Relaxed structures: Im-3m Na(110) on I41/amd GdVO4(100)

11 cells of Na(110) on 3 of GdVO4(100), with [1-13] along [010]; the film is strained by +3.2% and −3.4% in the plane and −0.2% along its normal. The learned potential PET-MAD placed the film on the substrate, for up to three pairs of terminations. DFT then relaxed up to 6 Å on each side of the interface, with the rest of the substrate held and the rest of the film rigid, and the same atoms of each slab alone.

The interface (Gd36Na44O144V36), relaxed in r2SCAN+rVV10:
260
Lattice="0 7.1589 0 -18.95 0 0 0 0 44.8" pbc="T T F"
O -13.05 0 7.031
O -6.734 0 7.031
O -0.417 0 7.031
O -13.791 3.576 7.031
O -7.475 3.576 7.031
O -1.158 3.576 7.031
O -15.351 1.302 8.163
O -9.034 1.302 8.163
O -2.718 1.302 8.163
O -17.806 2.271 8.162
O -11.49 2.271 8.162
O -5.173 2.271 8.162
V -12.632 3.577 8.215
V -6.315 3.577 8.215
V 0.002 3.577 8.215
O -17.807 4.884 8.158
O -11.491 4.884 8.158
O -5.174 4.884 8.158
O -15.348 5.85 8.161
O -9.031 5.85 8.161
O -2.715 5.85 8.161
V -14.209 7.156 8.217
V -7.893 7.156 8.217
V -1.576 7.156 8.217
Gd -15.74 3.575 8.348
Gd -9.424 3.575 8.348
Gd -3.107 3.575 8.348
Gd -17.419 7.156 8.347
Gd -11.102 7.156 8.347
Gd -4.786 7.156 8.347
O -13.704 3.579 9.589
O -7.388 3.579 9.589
O -1.071 3.579 9.589
O -13.136 7.153 9.591
O -6.82 7.153 9.591
O -0.503 7.153 9.591
O -16.262 3.58 10.514
O -9.945 3.58 10.514
O -3.628 3.58 10.514
O -16.898 7.155 10.515
O -10.581 7.155 10.515
O -4.264 7.155 10.515
V -15.783 0 11.82
V -9.466 0 11.82
V -3.15 0 11.82
O -14.697 1.313 11.828
O -8.38 1.313 11.828
O -2.063 1.313 11.828
O -18.462 2.265 11.829
O -12.145 2.265 11.829
O -5.828 2.265 11.829
V -17.377 3.579 11.819
Gd -14.206 3.579 11.806
V -11.06 3.579 11.819
Gd -7.889 3.579 11.806
V -4.744 3.579 11.819
Gd -1.572 3.579 11.806
O -18.466 4.891 11.83
O -12.149 4.891 11.83
O -5.832 4.891 11.83
O -14.697 5.845 11.833
O -8.38 5.845 11.833
O -2.064 5.845 11.833
Gd -12.637 7.158 11.807
Gd -6.321 7.158 11.807
Gd -0.004 7.158 11.807
O -16.884 0 13.118
O -10.567 0 13.118
O -4.25 0 13.118
O -16.279 3.579 13.118
O -9.962 3.579 13.118
O -3.646 3.579 13.118
O -13.121 0 14.066
O -6.804 0 14.066
O -0.487 0 14.066
O -13.725 3.579 14.066
O -7.409 3.579 14.066
O -1.092 3.579 14.066
Gd -17.371 0 15.382
V -14.213 0 15.382
Gd -11.054 0 15.382
V -7.896 0 15.382
Gd -4.737 0 15.382
V -1.579 0 15.382
O -15.305 1.316 15.382
O -8.988 1.316 15.382
O -2.671 1.316 15.382
O -17.858 2.263 15.382
O -11.541 2.263 15.382
O -5.225 2.263 15.382
Gd -15.792 3.579 15.382
V -12.633 3.579 15.382
Gd -9.475 3.579 15.382
V -6.317 3.579 15.382
Gd -3.158 3.579 15.382
V 0 3.579 15.382
O -17.858 4.895 15.382
O -11.541 4.895 15.382
O -5.225 4.895 15.382
O -15.305 5.843 15.382
O -8.988 5.843 15.382
O -2.671 5.843 15.382
O -13.121 0 16.698
O -6.804 0 16.698
O -0.487 0 16.698
O -13.725 3.579 16.698
O -7.409 3.579 16.698
O -1.092 3.579 16.698
O -16.884 0 17.645
O -10.567 0 17.645
O -4.25 0 17.645
O -16.279 3.579 17.645
O -9.962 3.579 17.645
O -3.646 3.579 17.645
V -15.792 0 18.961
Gd -12.633 0 18.961
V -9.475 0 18.961
Gd -6.317 0 18.961
V -3.158 0 18.961
Gd 0 0 18.961
O -14.7 1.316 18.961
O -8.383 1.316 18.961
O -2.066 1.316 18.961
O -18.463 2.263 18.961
O -12.146 2.263 18.961
O -5.83 2.263 18.961
V -17.371 3.579 18.961
Gd -14.213 3.579 18.961
V -11.054 3.579 18.961
Gd -7.896 3.579 18.961
V -4.737 3.579 18.961
Gd -1.579 3.579 18.961
O -18.463 4.895 18.961
O -12.146 4.895 18.961
O -5.83 4.895 18.961
O -14.7 5.843 18.961
O -8.383 5.843 18.961
O -2.066 5.843 18.961
O -16.884 0 20.277
O -10.567 0 20.277
O -4.25 0 20.277
O -16.279 3.579 20.277
O -9.962 3.579 20.277
O -3.646 3.579 20.277
O -13.121 0 21.225
O -6.804 0 21.225
O -0.487 0 21.225
O -13.725 3.579 21.225
O -7.409 3.579 21.225
O -1.092 3.579 21.225
Gd -17.355 0.01 22.531
V -14.218 0.009 22.528
V -1.585 0.001 22.522
O -15.308 1.322 22.54
O -9 1.308 22.546
O -2.678 1.311 22.545
O -17.847 2.277 22.549
O -11.536 2.265 22.547
O -5.22 2.265 22.548
V -18.942 3.586 22.527
Gd -15.802 3.588 22.525
V -12.628 3.577 22.526
Gd -9.489 3.575 22.532
V -6.312 3.576 22.527
Gd -3.165 3.578 22.528
O -17.853 4.901 22.549
O -8.999 5.841 22.543
Gd -11.048 7.157 22.527
V -7.909 7.154 22.52
Gd -4.732 7.157 22.52
O -11.537 4.89 22.554
O -5.22 4.889 22.554
O -2.675 5.846 22.553
O -15.31 5.856 22.559
O -0.464 0.012 23.841
O -13.119 0.019 23.866
O -13.73 3.575 23.862
O -7.415 3.57 23.863
O -1.087 3.579 23.867
O -6.813 7.153 23.858
O -4.284 0.003 24.824
O -16.27 3.616 24.84
O -3.628 3.563 24.84
O -10.573 7.132 24.842
O -16.865 0.075 24.857
O -9.968 3.549 24.856
Gd -12.618 0.012 26.013
Gd 0.001 0.057 25.98
Gd -7.901 3.529 26.01
Gd -14.227 3.613 26.003
Gd -1.59 3.598 26.021
Gd -6.322 7.128 25.996
V -3.181 0.019 26.146
V -15.815 0.051 26.226
O -2.031 1.325 26.243
V -4.711 3.539 26.178
V -11.031 3.577 26.213
V -17.352 3.651 26.182
O -2.054 5.87 26.246
V -9.497 7.1 26.188
O -8.396 1.285 26.335
O -5.872 2.225 26.337
O -18.522 4.944 26.301
O -12.184 4.891 26.325
O -5.837 4.868 26.347
O -8.32 5.807 26.323
O -14.666 5.89 26.329
O -14.668 1.364 26.421
O -18.451 2.304 26.353
O -12.169 2.261 26.368
O -4.289 0.006 27.498
O -3.606 3.543 27.526
O -16.241 3.718 27.509
O -9.873 3.668 27.514
O -10.619 7.045 27.506
O -16.976 7.099 27.519
Na -4.916 5.238 28.621
Na -9.804 1.708 28.74
Na -5.174 1.817 28.672
Na -17.29 1.921 28.701
Na -11.628 5.268 28.738
Na -18.176 5.434 28.703
Na -15.245 5.525 28.731
Na -8.656 5.339 28.755
Na -13.639 1.848 29.022
Na -2.423 0.064 29.115
Na -2.238 3.476 29.458
Na -7.359 2.888 31.496
Na -12.533 0.002 31.732
Na -0.434 1.325 31.731
Na -5.736 6.126 31.744
Na -15.964 0.607 31.811
Na -10.86 3.39 31.82
Na -14.327 3.975 31.762
Na -17.807 4.512 31.888
Na -9.098 6.784 31.882
Na -3.981 2.082 32.037
Na -2.275 5.439 32.052
Na -3.101 0.122 34.759
Na -6.547 0.772 34.759
Na -9.992 1.423 34.759
Na -13.438 2.074 34.759
Na -16.883 2.725 34.759
Na -1.379 3.376 34.759
Na -4.824 4.026 34.759
Na -8.27 4.677 34.759
Na -11.715 5.328 34.759
Na -15.16 5.979 34.759
Na -18.606 6.63 34.759
Na -12.576 0.126 37.709
Na -16.022 0.776 37.709
Na -0.517 1.427 37.709
Na -3.962 2.078 37.709
Na -7.408 2.729 37.709
Na -10.853 3.38 37.709
Na -14.299 4.03 37.709
Na -17.744 4.681 37.709
Na -2.24 5.332 37.709
Na -5.685 5.983 37.709
Na -9.131 6.634 37.709

The strained slab of Im-3m Na(110) alone (Na44), relaxed in r2SCAN+rVV10:
44
Lattice="0 7.1589 0 -18.95 0 0 0 0 22.4" pbc="T T F"
Na -3.099 0.125 6.833
Na -6.539 0.771 6.822
Na -9.982 1.442 6.827
Na -13.428 2.08 6.817
Na -16.879 2.721 6.832
Na -1.373 3.374 6.819
Na -4.82 4.019 6.817
Na -8.269 4.679 6.827
Na -11.707 5.343 6.823
Na -15.159 5.972 6.822
Na -18.6 6.626 6.809
Na -12.561 0.129 9.71
Na -16 0.77 9.711
Na -0.504 1.42 9.698
Na -3.966 2.078 9.714
Na -7.413 2.723 9.708
Na -10.858 3.388 9.708
Na -14.302 4.026 9.707
Na -17.752 4.684 9.706
Na -2.243 5.322 9.707
Na -5.684 5.968 9.704
Na -9.121 6.637 9.709
Na -3.101 0.12 12.641
Na -6.546 0.771 12.641
Na -9.992 1.422 12.641
Na -13.437 2.072 12.641
Na -16.883 2.723 12.641
Na -1.378 3.374 12.641
Na -4.824 4.025 12.641
Na -8.269 4.676 12.641
Na -11.714 5.326 12.641
Na -15.16 5.977 12.641
Na -18.605 6.628 12.641
Na -12.576 0.124 15.591
Na -16.021 0.775 15.591
Na -0.516 1.426 15.591
Na -3.962 2.076 15.591
Na -7.407 2.727 15.591
Na -10.853 3.378 15.591
Na -14.298 4.029 15.591
Na -17.744 4.68 15.591
Na -2.239 5.33 15.591
Na -5.685 5.981 15.591
Na -9.13 6.632 15.591
